Relaxed point defects in HfTi2O6 (Pbcn)

Each is one defect in a periodic cell, named by the atoms that it adds and removes. Nearby atoms may have rearranged, and its site needn't be the most stable one. Unless it was free, the lattice is the bulk crystal's, which may come from another functional.

O in place of one Hf atom (Hf15O97Ti32, charge -4), loosely relaxed in r2SCAN:
144
Lattice="0 -10.6573 0 0 -5.3287 9.9613 -14.2119 0 0" pbc="T T T"
O -8.279 -10.252 0.13
O -8.353 -4.898 0.104
O -13.042 -2.216 0.122
O -1.26 -0.508 0.15
O -5.985 -8.466 0.321
O -5.987 -3.14 0.332
O -1.163 -5.727 0.41
O -12.598 -10.207 0.512
O -10.811 -3.282 0.707
O -10.704 -8.567 0.772
O -10.5 -5.948 0.755
O -10.327 -0.695 0.797
Ti -4.71 -9.686 0.91
Ti -2.351 -1.643 0.924
Ti -2.337 -7.073 0.967
Ti -4.734 -4.361 0.962
Hf -0.016 -4.045 1.249
Hf -7.129 -6.78 1.262
Hf -7.122 -1.432 1.256
Ti -11.902 -1.531 1.532
Ti -9.489 -9.673 1.583
Ti -11.881 -7.057 1.556
Ti -9.535 -4.325 1.557
O -3.365 -8.693 1.711
O -3.749 -11.337 1.751
O -3.749 -6.012 1.755
O -3.397 -3.35 1.771
O -13.087 -5.747 2.088
O -8.21 -8.441 2.173
O -8.237 -3.105 2.163
O -1.167 -2.307 2.331
O -5.863 -10.228 2.398
O -5.876 -4.892 2.431
O -1.384 -7.452 2.547
O -12.87 -3.129 2.493
O -12.901 -11.232 2.602
O -8.324 -5.704 2.601
O -8.284 -11.011 2.653
O -12.997 -8.206 2.681
O -5.978 -7.518 2.822
O -1.106 -4.822 2.838
O -5.979 -2.175 2.824
O -1.295 -10.372 2.957
O -10.484 -9.957 3.242
O -10.774 -7.303 3.226
O -10.477 -4.646 3.231
O -10.749 -2.007 3.196
Ti -4.705 -11.6 3.416
Ti -2.317 -9.029 3.365
Ti -4.71 -6.3 3.414
Ti -2.395 -3.647 3.408
Hf -7.125 -9.223 3.743
Hf -14.149 -6.536 3.667
Hf -0.118 -11.835 3.799
Hf -7.133 -3.852 3.755
Ti -11.94 -8.972 4.013
Ti -9.516 -6.289 4.046
Ti -11.823 -3.579 4.003
Ti -9.537 -11.615 4.054
O -3.373 -12.634 4.239
O -3.77 -9.972 4.252
O -3.477 -7.344 4.289
O -3.699 -4.657 4.266
O -13.075 -4.837 4.595
O -8.24 -12.841 4.663
O -8.25 -7.525 4.656
O -13.148 -10.139 4.783
O -5.905 -11.061 4.882
O -1.3 -8.471 4.926
O -5.871 -5.731 4.905
O -1.225 -3.031 4.851
O -12.977 -12.916 5.062
O -8.338 -10.248 5.127
O -12.998 -7.581 5.078
O -8.325 -4.923 5.111
O -1.152 -5.828 5.246
O -6.01 -8.459 5.32
O -5.966 -3.122 5.314
O -1.171 -11.122 5.452
O -10.521 -11.327 5.716
O -10.853 -8.658 5.711
O -10.503 -5.989 5.736
O -10.788 -3.322 5.687
Ti -2.414 -7.025 5.84
Ti -2.431 -12.375 5.946
Ti -4.738 -9.688 5.888
Ti -4.715 -4.355 5.929
Hf -7.143 -12.069 6.241
Hf -7.129 -6.764 6.217
Hf -14.209 -4.124 6.2
Hf -0.086 -9.439 6.303
Ti -9.546 -9.673 6.536
Ti -11.852 -7.027 6.522
Ti -11.867 -12.37 6.571
Ti -9.529 -4.334 6.564
O -3.723 -6.011 6.742
O -3.396 -13.992 6.76
O -3.753 -11.335 6.752
O -3.458 -8.669 6.767
O -13.198 -5.867 6.985
O -8.245 -13.764 7.14
O -13.126 -11.179 7.203
O -8.285 -8.437 7.155
O -1.196 -12.969 7.333
O -1.28 -7.67 7.311
O -5.92 -10.254 7.371
O -5.87 -4.901 7.391
O -12.896 -13.83 7.486
O -8.371 -11.039 7.596
O -13.016 -8.383 7.595
O -8.313 -5.705 7.593
O -1.175 -4.889 7.72
O -6.011 -12.847 7.8
O -5.999 -7.509 7.795
O -1.203 -10.225 7.875
O -10.783 -12.668 8.185
O -10.543 -9.975 8.207
O -10.858 -7.279 8.224
O -10.435 -4.617 8.258
Ti -4.743 -11.644 8.43
Ti -2.48 -8.97 8.411
Ti -4.711 -6.299 8.403
Ti -2.32 -14.289 8.456
Hf -7.128 -14.524 8.706
Hf -7.133 -9.198 8.709
Hf -0.118 -6.646 8.66
Hf -0.101 -11.868 8.802
Ti -9.499 -6.287 9.046
Ti -11.839 -14.29 9.123
Ti -9.54 -11.621 9.066
Ti -11.834 -8.936 9.062
O -13.034 -5.091 9.119
O -3.721 -15.321 9.213
O -3.468 -12.658 9.243
O -3.76 -10.003 9.245
O -3.441 -7.356 9.239
O -8.248 -12.841 9.642
O -13.124 -10.124 9.624
O -8.219 -7.518 9.625
O -1.212 -13.518 9.757
O -1.255 -8.387 9.816
O -12.825 -12.771 9.9
O -5.906 -11.066 9.889
O -5.857 -5.754 9.882

O in place of one Hf atom (Hf15O97Ti32, charge +3, atomic moments summing to 0.8 μB), loosely relaxed in r2SCAN:
144
Lattice="0 -10.6573 0 0 -5.3287 9.9613 -14.2119 0 0" pbc="T T T"
O -8.323 -10.257 0.107
O -1.299 -8.833 0.09
O -8.313 -4.947 0.102
O -13.004 -2.313 0.177
O -5.981 -8.462 0.338
O -1.094 -5.886 0.284
O -5.977 -3.142 0.315
O -1.097 -0.421 0.335
O -10.914 -8.684 0.712
O -10.507 -5.998 0.702
O -10.795 -3.341 0.709
O -10.487 -0.653 0.706
O -0.705 -9.807 0.765
Ti -4.732 -9.673 0.949
Ti -4.789 -4.394 0.927
Ti -2.389 -6.967 1.045
Ti -2.567 -1.854 1.029
Hf -7.135 -6.787 1.23
Hf -7.117 -1.439 1.245
Hf -14.184 -4.076 1.252
Ti -11.919 -6.97 1.425
Ti -9.533 -9.684 1.531
Ti -9.498 -4.348 1.558
Ti -11.804 -1.669 1.592
O -3.707 -11.308 1.77
O -3.368 -8.662 1.765
O -3.706 -5.971 1.804
O -3.427 -3.337 1.795
O -8.29 -8.43 2.134
O -13.084 -5.709 2.148
O -12.969 -11.134 2.211
O -8.246 -3.112 2.156
O -1.219 -2.308 2.341
O -5.867 -10.238 2.419
O -5.893 -4.918 2.411
O -1.328 -7.474 2.53
O -8.33 -11.018 2.582
O -8.36 -5.73 2.573
O -12.987 -3.055 2.635
O -12.975 -8.116 2.793
O -6.001 -7.517 2.812
O -1.127 -4.84 2.819
O -5.972 -2.178 2.814
O -1.28 -10.373 3.151
O -10.486 -9.981 3.214
O -10.92 -7.318 3.181
O -10.51 -4.663 3.204
O -10.772 -2.022 3.224
Ti -4.754 -6.303 3.441
Ti -4.734 -11.607 3.463
Ti -2.428 -8.901 3.452
Ti -2.371 -3.654 3.479
Hf -14.144 -11.884 3.642
Hf -7.153 -9.183 3.695
Hf -7.126 -3.846 3.731
Hf -14.19 -6.487 3.764
Ti -9.468 -11.645 4.029
Ti -9.524 -6.29 4.004
Ti -11.778 -8.991 4.072
Ti -11.811 -3.643 4.069
O -3.369 -12.621 4.266
O -3.76 -9.948 4.275
O -3.462 -7.329 4.303
O -3.718 -4.663 4.263
O -13.081 -10.125 4.624
O -8.295 -7.529 4.632
O -8.217 -12.851 4.661
O -13.077 -4.834 4.76
O -5.837 -11.104 4.939
O -1.261 -8.349 4.895
O -5.877 -5.748 4.906
O -1.228 -3.037 4.898
O -8.343 -4.942 5.05
O -12.951 -12.861 5.054
O -8.305 -10.256 5.074
O -1.112 -11.075 5.268
O -6.026 -8.474 5.301
O -13.037 -7.551 5.255
O -1.152 -5.745 5.34
O -5.973 -3.138 5.307
O -10.478 -11.283 5.673
O -10.808 -8.637 5.727
O -10.505 -5.965 5.696
O -10.8 -3.3 5.702
Ti -2.398 -12.303 5.902
Ti -4.757 -9.659 5.921
Ti -2.415 -6.978 5.9
Ti -4.768 -4.388 5.899
Hf -14.207 -9.336 6.203
Hf -7.145 -6.791 6.212
Hf -7.065 -12.121 6.257
Hf -0.065 -4.032 6.262
Ti -11.814 -12.301 6.465
Ti -9.441 -9.724 6.53
Ti -11.677 -7.098 6.514
Ti -9.465 -4.313 6.523
O -3.41 -13.971 6.686
O -3.669 -11.312 6.79
O -3.437 -8.635 6.775
O -3.698 -5.963 6.794
O -8.194 -13.769 7.128
O -13.014 -10.996 7.073
O -8.252 -8.444 7.131
O -1.244 -7.631 7.31
O -12.96 -5.61 7.338
O -1.232 -12.949 7.423
O -5.849 -10.281 7.416
O -5.874 -4.933 7.39
O -12.983 -13.612 7.525
O -8.312 -11.033 7.57
O -8.322 -5.716 7.555
O -13.027 -8.29 7.665
O -5.916 -12.874 7.82
O -1.121 -10.167 7.762
O -5.992 -7.535 7.786
O -1.152 -4.892 7.815
O -10.792 -12.651 8.157
O -10.48 -9.986 8.185
O -10.807 -7.313 8.198
O -10.397 -4.583 8.197
Ti -2.522 -14.369 8.269
Ti -4.64 -11.677 8.438
Ti -2.443 -8.994 8.368
Ti -4.743 -6.323 8.408
Hf -14.137 -11.754 8.601
Hf -7.1 -14.542 8.718
Hf -7.112 -9.199 8.69
Hf -0.043 -6.793 8.705
O -12.842 -5.234 8.767
Ti -11.731 -14.159 8.949
Ti -9.477 -11.602 9.033
Ti -9.471 -6.276 9.03
Ti -11.778 -8.959 9.052
O -3.738 -15.339 9.244
O -3.266 -12.727 9.26
O -3.679 -10.031 9.276
O -3.409 -7.35 9.261
O -8.255 -12.866 9.608
O -13.062 -10.17 9.617
O -8.236 -7.523 9.622
O -1.215 -8.312 9.805
O -12.965 -12.862 9.925
O -5.829 -11.103 9.898
O -5.871 -5.737 9.883

O in place of one Hf atom (Hf15O97Ti32, charge +1, atomic moments summing to 0.9 μB), loosely relaxed in r2SCAN:
144
Lattice="0 -10.6573 0 0 -5.3287 9.9613 -14.2119 0 0" pbc="T T T"
O -8.321 -10.263 0.118
O -1.273 -8.805 0.057
O -8.315 -4.944 0.104
O -12.997 -2.29 0.16
O -5.995 -8.469 0.333
O -1.101 -5.897 0.305
O -5.988 -3.149 0.315
O -1.093 -0.406 0.298
O -0.645 -9.79 0.699
O -10.912 -8.706 0.71
O -10.502 -6.017 0.733
O -10.794 -3.345 0.707
O -10.481 -0.662 0.708
Ti -4.792 -4.384 0.942
Ti -4.74 -9.675 0.955
Ti -2.416 -6.981 1.048
Ti -2.544 -1.819 1.037
Hf -7.144 -6.794 1.228
Hf -7.129 -1.44 1.245
Hf -14.184 -4.066 1.256
Ti -11.953 -7.057 1.531
Ti -9.537 -9.683 1.559
Ti -9.514 -4.369 1.558
Ti -11.808 -1.669 1.598
O -3.399 -8.659 1.74
O -3.723 -11.313 1.771
O -3.714 -5.961 1.807
O -3.411 -3.324 1.786
O -8.273 -8.438 2.138
O -13.075 -5.707 2.136
O -8.256 -3.109 2.148
O -12.948 -11.123 2.223
O -5.871 -10.233 2.428
O -5.871 -4.889 2.437
O -1.206 -2.289 2.354
O -1.393 -7.44 2.546
O -8.339 -11.023 2.589
O -8.324 -5.711 2.586
O -12.96 -3.075 2.597
O -13.038 -8.151 2.723
O -6.001 -7.51 2.81
O -1.119 -4.82 2.819
O -5.979 -2.169 2.814
O -1.278 -10.322 2.965
O -10.506 -9.966 3.215
O -10.783 -7.31 3.185
O -10.494 -4.65 3.221
O -10.773 -2.013 3.228
Ti -2.347 -8.991 3.393
Ti -4.724 -11.609 3.481
Ti -4.737 -6.314 3.452
Ti -2.376 -3.644 3.48
Hf -14.202 -11.758 3.647
Hf -7.143 -9.178 3.713
Hf -14.179 -6.527 3.712
Hf -7.144 -3.834 3.722
Ti -9.487 -11.622 4.036
Ti -11.88 -8.915 3.967
Ti -9.502 -6.295 4.006
Ti -11.822 -3.632 4.055
O -3.359 -12.62 4.262
O -3.753 -9.972 4.279
O -3.48 -7.333 4.317
O -3.705 -4.662 4.269
O -13.101 -10.115 4.642
O -8.255 -7.525 4.641
O -8.227 -12.836 4.664
O -13.074 -4.839 4.74
O -5.849 -11.105 4.942
O -1.271 -8.406 4.903
O -5.854 -5.764 4.928
O -1.254 -3.062 4.929
O -12.971 -12.851 5.024
O -8.312 -10.247 5.081
O -8.308 -4.924 5.079
O -13.019 -7.542 5.202
O -6.013 -8.481 5.313
O -1.134 -5.785 5.32
O -5.976 -3.139 5.306
O -1.079 -11.123 5.396
O -10.479 -11.294 5.69
O -10.816 -8.651 5.708
O -10.481 -5.972 5.709
O -10.81 -3.306 5.698
Ti -2.36 -12.296 5.926
Ti -4.728 -9.673 5.91
Ti -2.415 -6.999 5.872
Ti -4.768 -4.383 5.902
Hf -0.01 -9.37 6.218
Hf -7.14 -6.785 6.218
Hf -0.057 -4.06 6.244
Hf -7.087 -12.107 6.269
Ti -11.846 -12.308 6.443
Ti -9.466 -9.719 6.528
Ti -11.651 -7.135 6.488
Ti -9.466 -4.311 6.516
O -3.422 -13.981 6.706
O -3.676 -11.314 6.798
O -3.437 -8.644 6.788
O -3.692 -5.976 6.794
O -8.201 -13.758 7.131
O -13.016 -11.012 7.107
O -8.26 -8.441 7.13
O -1.246 -7.642 7.309
O -12.948 -5.623 7.32
O -5.851 -10.274 7.42
O -5.862 -4.92 7.404
O -12.984 -13.632 7.502
O -1.243 -12.957 7.47
O -8.323 -11.023 7.583
O -13.022 -8.293 7.644
O -8.306 -5.701 7.569
O -5.932 -12.866 7.823
O -1.122 -10.162 7.814
O -5.991 -7.531 7.794
O -1.155 -4.909 7.787
O -10.798 -12.647 8.148
O -10.491 -9.984 8.195
O -10.802 -7.313 8.191
O -10.388 -4.579 8.199
Ti -2.515 -14.378 8.271
Ti -4.646 -11.673 8.435
Ti -2.443 -8.987 8.384
Ti -4.733 -6.32 8.408
Hf -14.142 -11.769 8.634
Hf -7.12 -14.542 8.717
Hf -7.126 -9.203 8.679
Hf -0.039 -6.782 8.686
O -12.834 -5.235 8.744
Ti -11.73 -14.14 8.939
Ti -9.476 -6.27 9.033
Ti -9.514 -11.595 9.073
Ti -11.79 -8.953 9.054
O -3.738 -15.344 9.249
O -3.29 -12.727 9.254
O -3.684 -10.025 9.284
O -3.402 -7.341 9.272
O -8.268 -12.867 9.614
O -13.08 -10.15 9.618
O -8.239 -7.522 9.616
O -1.208 -8.296 9.812
O -12.937 -12.853 9.917
O -5.828 -11.107 9.915
O -5.871 -5.751 9.888

O in place of one Hf atom (Hf15O97Ti32, charge -1, atomic moments summing to 0.9 μB), loosely relaxed in r2SCAN:
144
Lattice="0 -10.6573 0 0 -5.3287 9.9613 -14.2119 0 0" pbc="T T T"
O -8.381 -10.214 0.07
O -8.346 -4.877 0.062
O -12.999 -2.274 0.105
O -1.293 -0.523 0.165
O -5.977 -8.455 0.343
O -5.978 -3.125 0.336
O -1.168 -5.714 0.4
O -10.853 -8.669 0.748
O -10.47 -6 0.735
O -10.797 -3.376 0.698
O -10.493 -0.673 0.725
Ti -4.703 -9.691 0.933
Ti -2.407 -1.67 0.907
Ti -2.323 -7.064 0.98
Ti -4.725 -4.373 0.951
O -13.48 -10.068 1.097
Hf -7.064 -6.806 1.263
Hf -0.026 -4.038 1.263
Hf -7.083 -1.456 1.261
Ti -11.637 -1.893 1.464
Ti -9.508 -9.677 1.581
Ti -11.898 -7.018 1.554
Ti -9.442 -4.429 1.6
O -3.356 -8.7 1.717
O -3.775 -11.344 1.755
O -3.752 -6.019 1.757
O -3.4 -3.362 1.773
O -13.031 -11.039 1.961
O -13.049 -5.67 2.132
O -8.23 -8.479 2.173
O -8.227 -3.156 2.178
O -1.2 -2.295 2.319
O -5.912 -10.279 2.375
O -5.907 -4.943 2.388
O -8.376 -11.083 2.56
O -1.367 -7.453 2.553
O -8.352 -5.768 2.563
O -12.982 -2.949 2.605
O -13 -8.125 2.729
O -5.963 -7.554 2.835
O -5.97 -2.208 2.839
O -1.237 -10.363 2.945
O -1.102 -4.821 2.851
O -10.554 -9.979 3.206
O -10.757 -7.319 3.207
O -10.502 -4.647 3.224
O -10.805 -1.983 3.186
Ti -4.708 -11.608 3.434
Ti -2.299 -9.034 3.362
Ti -4.689 -6.309 3.418
Ti -2.401 -3.646 3.41
Hf -14.15 -6.516 3.693
Hf -0.11 -11.871 3.772
Hf -7.085 -9.202 3.752
Hf -7.067 -3.862 3.769
Ti -11.865 -8.901 4.036
Ti -9.491 -11.609 4.062
Ti -9.511 -6.308 4.068
Ti -11.826 -3.621 4.059
O -3.371 -12.645 4.246
O -3.759 -9.981 4.242
O -3.46 -7.34 4.299
O -3.704 -4.663 4.265
O -13.118 -10.199 4.584
O -8.228 -12.819 4.67
O -8.226 -7.502 4.661
O -13.061 -4.853 4.684
O -1.191 -3.017 4.83
O -5.927 -11.027 4.863
O -1.293 -8.477 4.935
O -5.893 -5.688 4.864
O -8.39 -10.202 5.039
O -12.963 -12.89 5.067
O -8.35 -4.889 5.065
O -13.036 -7.596 5.161
O -5.984 -8.436 5.327
O -1.128 -5.817 5.309
O -5.942 -3.1 5.329
O -1.121 -11.16 5.394
O -10.524 -11.307 5.696
O -10.846 -8.639 5.713
O -10.519 -5.985 5.719
O -10.799 -3.311 5.674
Ti -2.419 -12.381 5.941
Ti -4.709 -9.676 5.887
Ti -2.406 -7.034 5.866
Ti -4.697 -4.358 5.938
Hf -0.017 -9.471 6.212
Hf -7.084 -6.76 6.22
Hf -0.031 -4.121 6.248
Hf -7.085 -12.094 6.261
Ti -11.859 -12.327 6.507
Ti -9.521 -9.658 6.528
Ti -9.496 -4.334 6.53
Ti -11.84 -6.991 6.571
O -3.733 -11.335 6.739
O -3.728 -6.008 6.746
O -3.367 -14.004 6.757
O -3.43 -8.666 6.761
O -8.257 -8.45 7.149
O -8.233 -13.791 7.155
O -13.1 -11.153 7.164
O -13.095 -5.803 7.246
O -1.18 -12.991 7.319
O -5.906 -10.278 7.346
O -1.268 -7.634 7.356
O -5.9 -4.938 7.353
O -12.915 -13.811 7.528
O -8.357 -11.052 7.542
O -8.353 -5.736 7.543
O -13.01 -8.415 7.567
O -5.98 -12.873 7.817
O -1.171 -10.22 7.81
O -5.988 -7.527 7.804
O -1.137 -4.886 7.794
O -10.749 -12.656 8.157
O -10.529 -10.002 8.18
O -10.838 -7.326 8.213
O -10.508 -4.647 8.201
Ti -4.712 -11.642 8.427
Ti -2.434 -8.991 8.397
Ti -4.707 -6.295 8.409
Ti -2.329 -14.281 8.485
Hf -7.095 -14.538 8.729
Hf -7.081 -9.185 8.692
Hf -0.111 -6.64 8.697
Hf -0.092 -11.854 8.786
Ti -11.696 -14.085 8.976
Ti -11.877 -9.003 8.975
Ti -9.483 -6.289 9.004
Ti -9.454 -11.575 9.066
O -3.738 -15.322 9.223
O -3.44 -12.66 9.241
O -3.744 -10.005 9.236
O -3.455 -7.369 9.231
O -8.229 -12.831 9.645
O -13.141 -10.145 9.625
O -8.237 -7.495 9.645
O -13.003 -15.608 9.796
O -1.193 -13.498 9.757
O -1.245 -8.389 9.818
O -5.914 -5.708 9.842
O -12.836 -12.747 9.918
O -5.903 -11.053 9.859

O in place of one Hf atom (Hf15O97Ti32, charge -3, atomic moments summing to 0.9 μB), loosely relaxed in r2SCAN:
144
Lattice="0 -10.6573 0 0 -5.3287 9.9613 -14.2119 0 0" pbc="T T T"
O -8.34 -10.245 0.121
O -8.338 -4.898 0.089
O -13.017 -2.251 0.139
O -1.242 -0.537 0.163
O -5.987 -8.467 0.334
O -5.985 -3.136 0.33
O -13.241 -9.6 0.407
O -1.17 -5.711 0.403
O -10.805 -3.34 0.721
O -10.503 -0.645 0.741
O -10.794 -8.616 0.769
O -10.45 -5.981 0.765
Ti -4.708 -9.691 0.922
Ti -2.373 -1.659 0.911
Ti -2.328 -7.064 0.972
Ti -4.727 -4.37 0.955
Hf -7.108 -6.789 1.26
Hf -0.029 -4.046 1.263
Hf -7.106 -1.45 1.258
Ti -9.513 -9.682 1.592
Ti -11.882 -6.999 1.57
Ti -9.502 -4.355 1.566
Ti -11.824 -1.696 1.607
O -3.763 -11.344 1.745
O -3.361 -8.699 1.708
O -3.748 -6.018 1.754
O -3.394 -3.361 1.763
O -13.076 -5.704 2.128
O -8.234 -8.462 2.177
O -8.224 -3.132 2.176
O -12.924 -11.185 2.333
O -1.175 -2.322 2.317
O -5.894 -10.259 2.385
O -5.883 -4.916 2.41
O -1.371 -7.464 2.54
O -8.341 -11.059 2.605
O -8.321 -5.726 2.6
O -12.94 -3.099 2.596
O -12.996 -8.16 2.692
O -5.978 -7.538 2.824
O -5.974 -2.197 2.83
O -1.268 -10.377 2.931
O -1.114 -4.839 2.854
O -10.501 -9.977 3.241
O -10.763 -7.309 3.234
O -10.486 -4.659 3.234
O -10.759 -2.033 3.237
Ti -4.704 -11.614 3.421
Ti -2.305 -9.045 3.353
Ti -4.703 -6.309 3.413
Ti -2.396 -3.649 3.416
Hf -0.026 -11.834 3.7
Hf -14.162 -6.538 3.69
Hf -7.111 -9.214 3.75
Hf -7.108 -3.872 3.762
Ti -11.898 -8.935 4.005
Ti -9.509 -11.622 4.068
Ti -9.498 -6.294 4.058
Ti -11.816 -3.638 4.064
O -3.37 -12.644 4.232
O -3.763 -9.985 4.242
O -3.469 -7.348 4.286
O -3.706 -4.667 4.264
O -8.233 -12.842 4.674
O -13.111 -10.167 4.684
O -8.235 -7.522 4.664
O -13.067 -4.872 4.664
O -5.913 -11.055 4.872
O -1.291 -8.48 4.917
O -5.879 -5.721 4.886
O -1.233 -3.074 4.866
O -12.974 -12.914 5.071
O -8.357 -10.237 5.094
O -13.026 -7.61 5.125
O -8.327 -4.918 5.11
O -5.996 -8.458 5.323
O -1.143 -5.837 5.294
O -5.953 -3.118 5.319
O -1.117 -11.152 5.387
O -10.521 -11.326 5.72
O -10.849 -8.658 5.71
O -10.504 -5.991 5.735
O -10.81 -3.332 5.714
Ti -2.419 -7.046 5.848
Ti -2.387 -12.366 5.918
Ti -4.725 -9.698 5.882
Ti -4.701 -4.355 5.931
Hf -0.035 -9.458 6.247
Hf -7.115 -6.757 6.225
Hf -0.021 -4.137 6.236
Hf -7.115 -12.091 6.254
Ti -11.865 -12.351 6.538
Ti -9.539 -9.67 6.541
Ti -11.84 -7.021 6.543
Ti -9.515 -4.341 6.578
O -3.737 -11.345 6.74
O -3.723 -6.016 6.743
O -3.383 -14.004 6.763
O -3.448 -8.675 6.757
O -13.143 -5.851 7.115
O -8.233 -13.778 7.152
O -13.107 -11.153 7.171
O -8.274 -8.444 7.155
O -1.189 -12.978 7.318
O -1.277 -7.664 7.324
O -5.911 -10.272 7.361
O -5.884 -4.923 7.371
O -12.94 -13.802 7.552
O -8.358 -11.047 7.578
O -13.014 -8.4 7.592
O -8.333 -5.718 7.592
O -5.993 -12.867 7.812
O -1.19 -10.227 7.824
O -5.995 -7.519 7.8
O -1.141 -4.89 7.787
O -10.768 -12.669 8.17
O -10.531 -9.987 8.205
O -10.854 -7.298 8.221
O -10.461 -4.611 8.243
Ti -4.722 -11.65 8.418
Ti -2.46 -8.987 8.394
Ti -4.708 -6.298 8.403
Ti -2.329 -14.275 8.461
Hf -7.118 -14.545 8.723
Hf -7.114 -9.195 8.701
Hf -0.105 -6.691 8.678
Hf -0.091 -11.833 8.777
Ti -11.794 -14.142 9.077
Ti -9.502 -11.605 9.064
Ti -11.843 -8.952 9.055
Ti -9.52 -6.277 9.052
O -3.722 -15.325 9.22
O -3.451 -12.663 9.244
O -3.751 -10.008 9.235
O -3.444 -7.363 9.228
O -12.923 -5.104 9.368
O -8.244 -12.847 9.645
O -13.148 -10.098 9.624
O -8.252 -7.507 9.648
O -1.188 -13.481 9.737
O -1.247 -8.389 9.801
O -12.763 -12.588 9.882
O -5.897 -11.07 9.876
O -5.892 -5.729 9.855

O in place of one Ti atom (Hf16O97Ti31, charge +2, atomic moments summing to 1.7 μB), loosely relaxed in r2SCAN:
144
Lattice="0 -10.6573 0 0 -5.3287 9.9613 -14.2119 0 0" pbc="T T T"
O -8.356 -10.172 0.015
O -13.008 -7.646 0.079
O -8.326 -4.901 0.074
O -13.002 -2.313 0.161
O -1.137 -5.794 0.328
O -1.125 -0.477 0.327
O -5.951 -8.433 0.358
O -5.963 -3.097 0.352
O -10.506 -5.976 0.686
O -10.803 -3.319 0.738
O -10.507 -0.626 0.723
O -10.889 -8.683 0.771
Ti -2.394 -7.024 0.932
Ti -4.722 -4.351 0.948
Ti -2.43 -1.681 0.915
Ti -4.719 -9.684 0.962
Hf -14.197 -9.516 1.158
Hf -7.088 -6.756 1.235
Hf -14.198 -4.088 1.231
Hf -7.076 -1.461 1.308
Ti -9.416 -9.644 1.398
Ti -11.765 -1.71 1.539
Ti -11.795 -6.984 1.555
Ti -9.455 -4.35 1.561
O -3.734 -11.325 1.781
O -3.381 -8.664 1.779
O -3.708 -5.996 1.766
O -3.392 -3.322 1.764
O -13.045 -5.709 2.142
O -13.042 -11.084 2.161
O -8.249 -8.456 2.163
O -8.209 -3.128 2.201
O -1.238 -2.286 2.344
O -5.959 -10.315 2.376
O -1.232 -7.551 2.439
O -5.883 -4.951 2.376
O -8.547 -11.037 2.541
O -13.275 -8.193 2.631
O -8.348 -5.74 2.56
O -13.004 -3.014 2.617
O -1.109 -10.21 2.793
O -5.968 -7.536 2.816
O -1.123 -4.844 2.811
O -5.954 -2.223 2.855
O -10.801 -7.283 3.103
O -10.488 -4.642 3.203
O -10.789 -1.996 3.184
O -11.046 -10.043 3.397
Ti -2.367 -9.007 3.438
Ti -4.707 -6.32 3.422
Ti -2.403 -3.64 3.419
Ti -4.709 -11.639 3.464
Hf -0.011 -11.97 3.628
Hf -7.1 -9.167 3.746
Hf -14.164 -6.442 3.722
Hf -7.053 -3.921 3.767
Ti -9.544 -6.327 4.005
Ti -11.799 -3.621 4.049
Ti -9.442 -11.74 4.116
O -11.88 -9.386 4.092
O -3.39 -7.336 4.249
O -3.708 -4.663 4.248
O -3.355 -12.632 4.266
O -3.722 -9.997 4.262
O -8.237 -7.51 4.642
O -8.18 -12.864 4.701
O -12.827 -10.172 4.658
O -13.088 -4.812 4.654
O -1.199 -3.035 4.848
O -5.905 -11.038 4.889
O -1.293 -8.466 4.929
O -5.877 -5.709 4.861
O -12.939 -12.86 5.033
O -8.443 -10.192 4.951
O -8.33 -4.919 5.069
O -0.976 -11.114 5.273
O -5.965 -8.441 5.312
O -13.174 -7.468 5.328
O -1.178 -5.775 5.29
O -5.929 -3.128 5.329
O -10.512 -11.307 5.687
O -10.517 -5.961 5.676
O -10.765 -3.291 5.675
Ti -2.301 -12.291 5.912
Ti -4.715 -9.673 5.921
O -10.781 -8.601 5.852
Ti -2.404 -7.018 5.891
Ti -4.667 -4.359 5.923
Hf -7.11 -6.775 6.204
Hf -0.055 -4.114 6.227
Hf -7.007 -12.136 6.297
Hf -0.042 -9.347 6.335
Ti -11.847 -12.352 6.526
Ti -9.481 -9.701 6.517
Ti -11.692 -7.096 6.523
Ti -9.466 -4.343 6.521
O -3.345 -13.98 6.726
O -3.671 -11.316 6.743
O -3.426 -8.642 6.77
O -3.713 -5.996 6.756
O -13.086 -11.099 7.121
O -8.209 -8.486 7.141
O -13.127 -5.862 7.06
O -8.19 -13.803 7.158
O -1.207 -7.638 7.333
O -1.183 -12.945 7.362
O -5.875 -10.288 7.366
O -5.871 -4.94 7.359
O -12.942 -13.773 7.503
O -8.34 -11.096 7.515
O -8.367 -5.773 7.53
O -12.996 -8.384 7.677
O -5.902 -12.882 7.834
O -1.168 -10.2 7.799
O -5.972 -7.53 7.805
O -1.145 -4.894 7.806
O -10.826 -12.661 8.198
O -10.481 -9.998 8.202
O -10.834 -7.32 8.247
O -10.502 -4.661 8.174
Ti -2.395 -14.324 8.4
Ti -4.656 -11.603 8.416
Ti -2.421 -8.954 8.409
Ti -4.742 -6.295 8.406
Hf -7.016 -14.505 8.711
Hf 0.001 -11.86 8.737
Hf -7.077 -9.186 8.721
Hf -14.209 -6.627 8.73
Ti -11.812 -14.296 8.998
Ti -9.496 -11.624 9.004
Ti -9.488 -6.305 9.005
Ti -11.796 -9.01 9.055
O -3.365 -12.646 9.231
O -3.715 -9.984 9.248
O -3.398 -7.317 9.234
O -3.73 -15.307 9.257
O -13.068 -15.592 9.54
O -8.232 -12.837 9.64
O -13.077 -10.227 9.627
O -8.227 -7.483 9.667
O -1.223 -8.374 9.824
O -1.246 -13.749 9.88
O -5.865 -11.033 9.851
O -5.914 -5.699 9.856
